Relaxed surfaces of CaVO3 (Pnma)

Miller indices refer to the conventional cell with roughly a = 5.4 Å, b = 7.6 Å, c = 5.3 Å. A slab's termination, or an adsorbate's site, needn't be the most stable one. Unless it was free, the lattice is the bulk crystal's, which may come from another functional.

A (120) slab (12 Ca, 36 O and 12 V atoms), relaxed in r2SCAN+U:
60
Lattice="5.2959 0 0 0 13.0866 0 0 0 24.1119" pbc="T T F"
O 5.133 0.943 7.009
O 0.388 7.554 7.134
Ca 5.281 12.058 8.15
V 5.193 2.061 8.241
O 3.049 5.312 8.211
Ca 0.047 5.591 8.291
V 5.27 8.66 8.317
O 4.03 9.933 8.348
O 2.27 12.075 8.406
O 0.997 3.47 8.64
O 3.633 2.645 8.987
O 1.401 9.492 9.196
V 2.63 4.244 9.446
V 2.649 10.781 9.607
O 0.272 0.919 9.677
O 4.864 7.45 9.656
Ca 2.567 0.779 9.852
Ca 2.613 7.547 10.003
O 1.494 5.574 10.334
O 4.187 11.801 10.261
O 4.194 4.993 10.575
O 1.522 11.696 10.922
Ca 5.247 2.979 11.152
O 2.275 3.094 11.224
V 0.012 6.277 11.312
O 3.113 9.501 11.254
V 5.271 12.81 11.362
Ca 0.075 9.812 11.513
O 3.737 0.863 11.878
O 1.052 7.754 11.908
O 1.089 0.897 12.24
O 3.7 7.087 12.221
Ca 2.718 5.032 12.61
V 2.623 2.037 12.763
V 2.663 8.565 12.815
O 0.462 5.336 12.873
O 4.92 11.752 12.892
Ca 2.598 11.865 12.972
O 4.171 3.149 13.199
O 1.542 9.852 13.55
O 4.14 9.27 13.797
O 1.54 3.039 13.857
Ca 5.264 7.296 14.124
Ca 5.214 0.977 14.271
O 2.921 0.84 14.443
V 5.292 4.066 14.516
O 2.217 7.397 14.471
V 5.283 10.597 14.681
O 4.05 5.355 14.932
O 0.993 12.198 15.119
O 3.651 11.379 15.485
O 4.916 2.768 15.713
O 1.381 4.914 15.765
V 2.622 6.188 15.807
Ca 2.7 9.256 15.837
O 0.405 9.536 15.922
V 2.547 12.783 15.879
Ca 2.626 2.786 15.973
O 3.041 7.292 16.989
O 2.473 0.814 17.111

A (120) slab with H added as an adsorbate (12 Ca, 1 H, 36 O and 12 V atoms, net moment 1 μB), relaxed in r2SCAN+U with the first 19 atoms held:
61
Lattice="5.2959 0 0 0 13.0866 0 0 0 24.1119" pbc="T T F"
O 5.096 0.849 5.797
O 0.444 7.5 5.922
Ca 5.279 11.97 6.945
V 5.22 2.005 6.999
O 3.079 5.259 6.985
Ca 0.073 5.535 7.046
V 5.236 8.593 7.088
O 3.921 9.809 7.117
O 2.297 11.981 7.18
O 1.034 3.415 7.366
O 3.686 2.608 7.791
O 1.253 9.495 8.005
V 2.644 4.204 8.225
V 2.655 10.757 8.345
O 0.342 0.878 8.422
O 4.83 7.373 8.416
Ca 2.602 0.758 8.653
Ca 2.576 7.555 8.707
O 4.201 11.828 9.001
O 1.489 5.559 9.082
O 4.196 4.96 9.38
O 1.506 11.688 9.673
Ca 5.247 2.943 9.928
O 3.085 9.527 9.931
O 2.267 3.094 9.961
V 0.007 6.262 10.061
V 0.002 12.793 10.094
Ca 0.072 9.801 10.234
O 3.796 0.898 10.623
O 1.044 7.731 10.667
O 1.148 0.866 10.975
O 3.692 7.113 10.97
Ca 2.727 5.047 11.394
V 2.643 2.059 11.503
V 2.66 8.555 11.569
O 0.46 5.318 11.683
O 4.922 11.777 11.653
Ca 2.607 11.898 11.683
O 4.128 3.178 11.951
O 1.55 9.901 12.248
O 4.15 9.315 12.492
O 1.518 2.985 12.592
Ca 5.246 0.976 12.946
Ca 5.275 7.323 12.879
O 2.981 0.881 13.187
V 0.018 4.073 13.299
O 2.229 7.525 13.253
V 0.001 10.644 13.374
O 3.994 5.394 13.657
O 1.047 12.222 13.84
O 3.697 11.456 14.236
O 4.929 2.83 14.435
O 1.334 4.913 14.515
Ca 2.682 9.388 14.498
Ca 2.623 2.837 14.638
V 2.617 6.188 14.578
O 0.386 9.577 14.629
V 2.579 12.844 14.61
O 2.452 0.899 15.83
O 3.02 7.584 15.873
H 3.467 7.407 16.703

A (120) slab with H added as an adsorbate (12 Ca, 1 H, 36 O and 12 V atoms, net moment 1 μB), relaxed in r2SCAN+U with the first 19 atoms held:
61
Lattice="5.2959 0 0 0 13.0866 0 0 0 24.1119" pbc="T T F"
O 5.096 0.849 5.797
O 0.444 7.5 5.922
Ca 5.279 11.97 6.945
V 5.22 2.005 6.999
O 3.079 5.259 6.985
Ca 0.073 5.535 7.046
V 5.236 8.593 7.088
O 3.921 9.809 7.117
O 2.297 11.981 7.18
O 1.034 3.415 7.366
O 3.686 2.608 7.791
O 1.253 9.495 8.005
V 2.644 4.204 8.225
V 2.655 10.757 8.345
O 0.342 0.878 8.422
O 4.83 7.373 8.416
Ca 2.602 0.758 8.653
Ca 2.576 7.555 8.707
O 4.201 11.828 9.001
O 1.488 5.555 9.096
O 4.196 4.958 9.378
O 1.514 11.693 9.688
Ca 5.25 2.939 9.907
O 2.273 3.076 9.948
O 3.092 9.524 9.921
V 5.284 6.286 10.058
V 0 12.788 10.104
Ca 0.066 9.81 10.242
O 3.78 0.874 10.641
O 1.035 7.741 10.645
O 1.132 0.875 10.999
O 3.679 7.111 10.954
Ca 2.694 5.04 11.354
V 2.644 2.051 11.518
V 2.643 8.581 11.543
O 0.413 5.35 11.7
O 4.917 11.762 11.656
Ca 2.597 11.929 11.732
O 4.16 3.151 11.937
O 1.555 9.894 12.242
O 1.551 3.091 12.549
O 4.141 9.281 12.504
Ca 5.21 7.293 12.92
Ca 5.221 1.007 12.955
O 2.951 0.968 13.246
V 0.005 4.099 13.249
O 2.181 7.465 13.181
V 5.263 10.647 13.397
O 3.837 5.276 13.64
O 0.966 12.248 13.897
O 3.642 11.386 14.202
O 5.018 2.859 14.424
Ca 2.686 2.982 14.547
O 1.213 5.095 14.506
V 2.561 6.261 14.525
Ca 2.692 9.303 14.527
O 0.405 9.563 14.622
V 2.533 12.796 14.66
O 3.078 7.356 15.689
O 2.5 1.158 15.958
H 2.19 1.04 16.858

A (120) slab with H added as an adsorbate (12 Ca, 1 H, 36 O and 12 V atoms, net moment 1 μB), relaxed in r2SCAN+U with the first 19 atoms held:
61
Lattice="5.2959 0 0 0 13.0866 0 0 0 24.1119" pbc="T T F"
O 5.096 0.849 5.797
O 0.444 7.5 5.922
Ca 5.279 11.97 6.945
V 5.22 2.005 6.999
O 3.079 5.259 6.985
Ca 0.073 5.535 7.046
V 5.236 8.593 7.088
O 3.921 9.809 7.117
O 2.297 11.981 7.18
O 1.034 3.415 7.366
O 3.686 2.608 7.791
O 1.253 9.495 8.005
V 2.644 4.204 8.225
V 2.655 10.757 8.345
O 0.342 0.878 8.422
O 4.83 7.373 8.416
Ca 2.602 0.758 8.653
Ca 2.576 7.555 8.707
O 4.201 11.828 9.001
O 1.488 5.557 9.084
O 4.196 4.961 9.381
O 1.506 11.684 9.678
Ca 5.254 2.948 9.914
O 3.092 9.524 9.943
O 2.271 3.095 9.974
V 0.006 6.27 10.067
V 5.292 12.8 10.095
Ca 0.07 9.802 10.231
O 3.792 0.9 10.605
O 1.048 7.73 10.658
O 1.15 0.87 10.983
O 3.703 7.109 10.968
Ca 2.727 5.04 11.395
V 2.663 2.052 11.513
V 2.655 8.549 11.561
O 4.885 11.786 11.626
O 0.449 5.306 11.69
Ca 2.582 11.919 11.692
O 4.169 3.146 11.944
O 1.557 9.857 12.29
O 1.567 2.996 12.627
O 4.146 9.244 12.575
Ca 5.286 0.984 12.967
Ca 5.235 7.262 12.955
O 3.025 0.848 13.19
O 2.2 7.417 13.193
V 0.021 4.066 13.283
V 5.287 10.685 13.302
O 3.915 5.317 13.636
O 1.099 12.221 13.813
O 4.965 2.836 14.444
O 3.722 11.38 14.377
O 1.282 5.011 14.513
V 2.6 6.224 14.544
Ca 2.742 9.27 14.541
V 2.629 12.814 14.636
Ca 2.655 2.85 14.677
O 0.456 9.334 14.811
O 3.106 7.321 15.709
H 0.139 9.51 15.702
O 2.483 0.895 15.83

A (120) slab with H added as an adsorbate (12 Ca, 1 H, 36 O and 12 V atoms, net moment 1 μB), relaxed in r2SCAN+U with the first 19 atoms held:
61
Lattice="5.2959 0 0 0 13.0866 0 0 0 24.1119" pbc="T T F"
O 5.096 0.849 5.797
O 0.444 7.5 5.922
Ca 5.279 11.97 6.945
V 5.22 2.005 6.999
O 3.079 5.259 6.985
Ca 0.073 5.535 7.046
V 5.236 8.593 7.088
O 3.921 9.809 7.117
O 2.297 11.981 7.18
O 1.034 3.415 7.366
O 3.686 2.608 7.791
O 1.253 9.495 8.005
V 2.644 4.204 8.225
V 2.655 10.757 8.345
O 0.342 0.878 8.422
O 4.83 7.373 8.416
Ca 2.602 0.758 8.653
Ca 2.576 7.555 8.707
O 4.201 11.828 9.001
O 1.488 5.558 9.077
O 4.195 4.952 9.378
O 1.509 11.685 9.68
Ca 5.239 2.939 9.942
O 3.087 9.529 9.939
O 2.273 3.09 9.982
V 0.012 6.272 10.057
V 0 12.788 10.101
Ca 0.066 9.807 10.23
O 3.803 0.9 10.618
O 1.046 7.754 10.635
O 1.147 0.863 10.981
O 3.691 7.114 10.963
Ca 2.744 5.039 11.381
V 2.643 2.033 11.516
V 2.637 8.561 11.553
O 0.477 5.366 11.653
O 4.915 11.762 11.655
Ca 2.599 11.875 11.708
O 4.147 3.129 12.037
O 1.527 9.865 12.253
O 4.11 9.302 12.533
O 1.527 2.968 12.616
Ca 5.224 7.328 12.892
Ca 5.258 0.978 12.965
O 2.991 0.838 13.182
V 0.091 4.163 13.24
O 2.178 7.428 13.209
V 5.273 10.63 13.403
O 3.972 5.385 13.694
O 1.029 12.213 13.847
O 3.671 11.419 14.272
Ca 2.703 2.856 14.582
O 1.397 4.886 14.619
V 2.6 6.226 14.567
Ca 2.692 9.293 14.569
O 0.402 9.554 14.63
V 2.559 12.831 14.624
O 4.992 2.66 14.659
H 0.018 2.77 15.558
O 3.033 7.36 15.727
O 2.419 0.93 15.803

A (120) slab with H added as an adsorbate (12 Ca, 1 H, 36 O and 12 V atoms, net moment 1 μB), relaxed in r2SCAN+U with the first 19 atoms held:
61
Lattice="5.2959 0 0 0 13.0866 0 0 0 24.1119" pbc="T T F"
O 5.096 0.849 5.797
O 0.444 7.5 5.922
Ca 5.279 11.97 6.945
V 5.22 2.005 6.999
O 3.079 5.259 6.985
Ca 0.073 5.535 7.046
V 5.236 8.593 7.088
O 3.921 9.809 7.117
O 2.297 11.981 7.18
O 1.034 3.415 7.366
O 3.686 2.608 7.791
O 1.253 9.495 8.005
V 2.644 4.204 8.225
V 2.655 10.757 8.345
O 0.342 0.878 8.422
O 4.83 7.373 8.416
Ca 2.602 0.758 8.653
Ca 2.576 7.555 8.707
O 4.201 11.828 9.001
O 1.49 5.553 9.085
O 4.197 4.957 9.377
O 1.503 11.688 9.68
Ca 5.246 2.947 9.916
O 3.099 9.529 9.926
O 2.265 3.089 9.973
V 0.002 6.273 10.064
V 5.287 12.804 10.093
Ca 0.077 9.796 10.226
O 3.786 0.899 10.608
O 1.052 7.729 10.644
O 1.136 0.865 10.997
O 3.704 7.106 10.959
Ca 2.719 5.045 11.386
V 2.651 2.055 11.519
V 2.663 8.568 11.551
O 4.878 11.782 11.648
O 0.441 5.314 11.692
Ca 2.575 11.925 11.696
O 4.162 3.152 11.946
O 1.575 9.866 12.265
O 4.156 9.276 12.528
O 1.561 3.01 12.625
Ca 5.234 7.28 12.927
Ca 5.265 0.999 12.987
O 3.001 0.854 13.185
O 2.199 7.439 13.179
V 0.012 4.087 13.281
V 5.271 10.714 13.292
O 3.902 5.33 13.639
O 1.053 12.22 13.86
O 4.959 2.858 14.444
O 3.674 11.418 14.423
O 1.269 5.051 14.505
V 2.595 6.257 14.537
Ca 2.704 9.317 14.499
V 2.594 12.84 14.642
Ca 2.644 2.88 14.679
O 0.412 9.407 14.774
O 3.093 7.377 15.686
H 0.07 9.584 15.655
O 2.445 0.937 15.827

A (120) slab with H added as an adsorbate (12 Ca, 1 H, 36 O and 12 V atoms, net moment 1 μB), relaxed in r2SCAN+U with the first 19 atoms held:
61
Lattice="5.2959 0 0 0 13.0866 0 0 0 24.1119" pbc="T T F"
O 5.096 0.849 5.797
O 0.444 7.5 5.922
Ca 5.279 11.97 6.945
V 5.22 2.005 6.999
O 3.079 5.259 6.985
Ca 0.073 5.535 7.046
V 5.236 8.593 7.088
O 3.921 9.809 7.117
O 2.297 11.981 7.18
O 1.034 3.415 7.366
O 3.686 2.608 7.791
O 1.253 9.495 8.005
V 2.644 4.204 8.225
V 2.655 10.757 8.345
O 0.342 0.878 8.422
O 4.83 7.373 8.416
Ca 2.602 0.758 8.653
Ca 2.576 7.555 8.707
O 4.201 11.828 9.001
O 1.487 5.564 9.074
O 4.198 4.958 9.385
O 1.51 11.682 9.679
Ca 5.238 2.938 9.939
O 3.092 9.525 9.937
O 2.267 3.099 9.977
V 0.01 6.284 10.052
V 0.001 12.79 10.101
Ca 0.068 9.81 10.234
O 3.795 0.893 10.612
O 1.048 7.748 10.638
O 1.143 0.863 10.976
O 3.701 7.117 10.973
Ca 2.751 5.045 11.385
V 2.65 2.042 11.508
V 2.642 8.57 11.559
O 0.48 5.353 11.667
O 4.917 11.764 11.656
Ca 2.601 11.89 11.706
O 4.132 3.13 12.011
O 1.532 9.875 12.244
O 4.116 9.307 12.538
O 1.52 2.972 12.611
Ca 5.225 7.332 12.909
Ca 5.263 0.996 12.956
O 3.001 0.856 13.174
V 0.094 4.183 13.216
O 2.183 7.444 13.211
V 5.279 10.649 13.4
O 3.962 5.37 13.689
O 1.037 12.234 13.839
O 3.678 11.44 14.27
O 5.003 2.719 14.633
Ca 2.706 2.899 14.565
O 1.398 4.937 14.65
V 2.611 6.245 14.573
Ca 2.707 9.31 14.574
O 0.416 9.579 14.629
V 2.566 12.857 14.619
H 0.042 2.872 15.521
O 3.093 7.379 15.717
O 2.428 0.965 15.788

A (120) slab (12 Ca, 36 O and 12 V atoms), relaxed in r2SCAN+U with the first 19 atoms held:
60
Lattice="5.2959 0 0 0 13.0866 0 0 0 24.1119" pbc="T T F"
O 5.096 0.849 5.797
O 0.444 7.5 5.922
Ca 5.279 11.97 6.945
V 5.22 2.005 6.999
O 3.079 5.259 6.985
Ca 0.073 5.535 7.046
V 5.236 8.593 7.088
O 3.921 9.809 7.117
O 2.297 11.981 7.18
O 1.034 3.415 7.366
O 3.686 2.608 7.791
O 1.253 9.495 8.005
V 2.644 4.204 8.225
V 2.655 10.757 8.345
O 0.342 0.878 8.422
O 4.83 7.373 8.416
Ca 2.602 0.758 8.653
Ca 2.576 7.555 8.707
O 4.201 11.828 9.001
O 1.486 5.556 9.083
O 4.193 4.959 9.378
O 1.509 11.689 9.68
Ca 5.247 2.941 9.91
O 3.093 9.524 9.93
O 2.266 3.087 9.966
V 0.001 6.273 10.059
V 5.295 12.789 10.104
Ca 0.07 9.802 10.234
O 3.784 0.885 10.626
O 1.044 7.731 10.65
O 1.136 0.872 10.99
O 3.692 7.113 10.966
Ca 2.718 5.042 11.38
V 2.647 2.056 11.511
V 2.65 8.574 11.556
O 4.915 11.757 11.649
O 0.444 5.319 11.685
Ca 2.599 11.906 11.705
O 4.158 3.156 11.935
O 1.547 9.887 12.234
O 4.137 9.29 12.53
O 1.553 3.017 12.613
Ca 5.227 7.291 12.906
Ca 5.251 1.003 12.962
O 2.99 0.88 13.192
O 2.184 7.474 13.2
V 0.007 4.089 13.271
V 5.291 10.643 13.39
O 3.902 5.35 13.612
O 1.039 12.239 13.822
O 3.681 11.43 14.246
O 4.947 2.864 14.435
O 1.274 5.037 14.496
V 2.589 6.253 14.528
Ca 2.721 9.309 14.572
O 0.433 9.587 14.63
V 2.572 12.841 14.614
Ca 2.634 2.875 14.669
O 3.088 7.347 15.696
O 2.45 0.911 15.816
